Relaxed surfaces of Cr6CN3 (R3)

Miller indices refer to the conventional cell with roughly a = 4.8 Å, c = 13.4 Å. A slab's termination, or an adsorbate's site, needn't be the most stable one. Unless it was free, the lattice is the bulk crystal's, which may come from another functional.

A (10-14) slab (4 C, 24 Cr and 12 N atoms), relaxed in PBEsol with the first 18 atoms held:
40
Lattice="4.6874 0 0 0 7.154 0 0 0 24.9037" pbc="T T F"
Cr 3.104 0.217 10.653
Cr 1.624 3.783 10.678
N 2.344 1.953 10.782
N 2.344 5.548 10.761
C 0 3.139 11.479
N 0 6.703 11.495
Cr 0.753 1.305 11.594
Cr 3.908 4.889 11.634
Cr 1.5 5.832 12.449
Cr 3.174 2.301 12.455
Cr 0.76 3.288 13.307
Cr 3.968 6.854 13.332
N 0 1.465 13.415
N 0 5.024 13.436
N 2.344 2.62 14.149
C 2.344 6.21 14.133
Cr 3.096 4.376 14.248
Cr 1.564 0.806 14.288
Cr 1.378 6.578 7.391
N 4.541 5.825 7.929
N 0.014 2.382 8.031
Cr 4.094 0.658 8.279
Cr 0.691 4.123 8.266
C 2.315 0.056 8.808
N 2.357 3.577 8.832
Cr 1.567 1.821 9.002
Cr 3.064 5.338 8.956
Cr 3.871 2.779 9.765
Cr 0.77 6.299 9.769
Cr 0.817 5.346 15.133
Cr 3.91 1.815 15.153
Cr 1.615 2.843 15.972
Cr 3.092 6.355 15.958
N 2.35 0.942 16.076
N 2.328 4.59 16.09
Cr 0.634 0.334 16.634
Cr 4.004 4.025 16.656
N 4.675 5.772 16.87
C 0.158 2.28 17.082
Cr 3.199 1.601 17.5

A (11-26) slab (7 C, 42 Cr and 21 N atoms), relaxed in PBEsol with the first 30 atoms held:
70
Lattice="7.154 0 0 -3.0713 7.5155 0 0 0 24.8104" pbc="T T F"
Cr 5.388 0.691 10.457
Cr 4.299 3.223 10.506
Cr 3.313 5.783 10.451
N 2.477 2.474 10.674
N 6.036 2.467 10.654
C 0.068 0.028 10.83
N 3.631 0.022 10.815
Cr 0.711 1.83 11.006
Cr -0.311 4.218 11.048
Cr -1.254 6.759 10.96
Cr 3.313 1.398 12.107
Cr 2.316 3.822 12.112
Cr 1.228 6.354 12.162
N -0.595 5.604 12.329
N 2.965 5.597 12.31
N 0.56 3.152 12.471
C 4.15 3.158 12.485
Cr 5.9 2.374 12.616
Cr 4.794 4.96 12.661
Cr 3.772 7.348 12.704
Cr 1.228 1.968 13.817
Cr 0.242 4.528 13.762
Cr -0.755 6.952 13.768
N 2.965 1.211 13.965
N 6.559 1.219 13.985
N -2.511 6.283 14.126
C 1.079 6.288 14.141
Cr 4.794 0.575 14.317
Cr 2.829 5.504 14.272
Cr 3.772 2.963 14.359
N 2.003 3.78 7.203
C 3.311 1.288 7.261
N 5.576 3.81 7.313
N -0.315 1.28 7.431
Cr 0.21 4.433 7.359
Cr -0.223 6.967 7.369
Cr 1.433 1.956 7.462
Cr 3.899 3.084 7.746
Cr 5.096 0.693 7.827
Cr 2.629 5.43 7.872
Cr 0.246 0.094 8.832
Cr -0.826 2.625 8.772
Cr -1.79 5.055 8.782
N -1.102 6.846 8.961
N 2.515 6.905 9.046
Cr 1.812 3.569 9.218
C 0.072 4.387 9.208
N 3.631 4.416 9.167
Cr 2.772 1.125 9.313
Cr 0.747 6.192 9.348
Cr -0.789 2.603 15.417
Cr 0.203 0.099 15.492
N 3.488 4.336 15.644
N -0.123 4.373 15.595
Cr -1.83 5.172 15.557
N 4.604 1.853 15.749
Cr 2.801 1.105 15.925
C 1.057 1.894 15.869
Cr 1.74 3.725 15.991
Cr 0.735 6.125 16.036
Cr 4.477 3.307 16.948
Cr 5.081 0.558 16.962
Cr 3.239 5.642 17.055
Cr -1.508 6.841 17.345
Cr 0.047 1.794 17.435
Cr -0.252 4.286 17.43
N 0.26 7.477 17.362
N 1.534 4.946 17.474
N 3.771 7.448 17.468
C 5.102 4.995 17.637
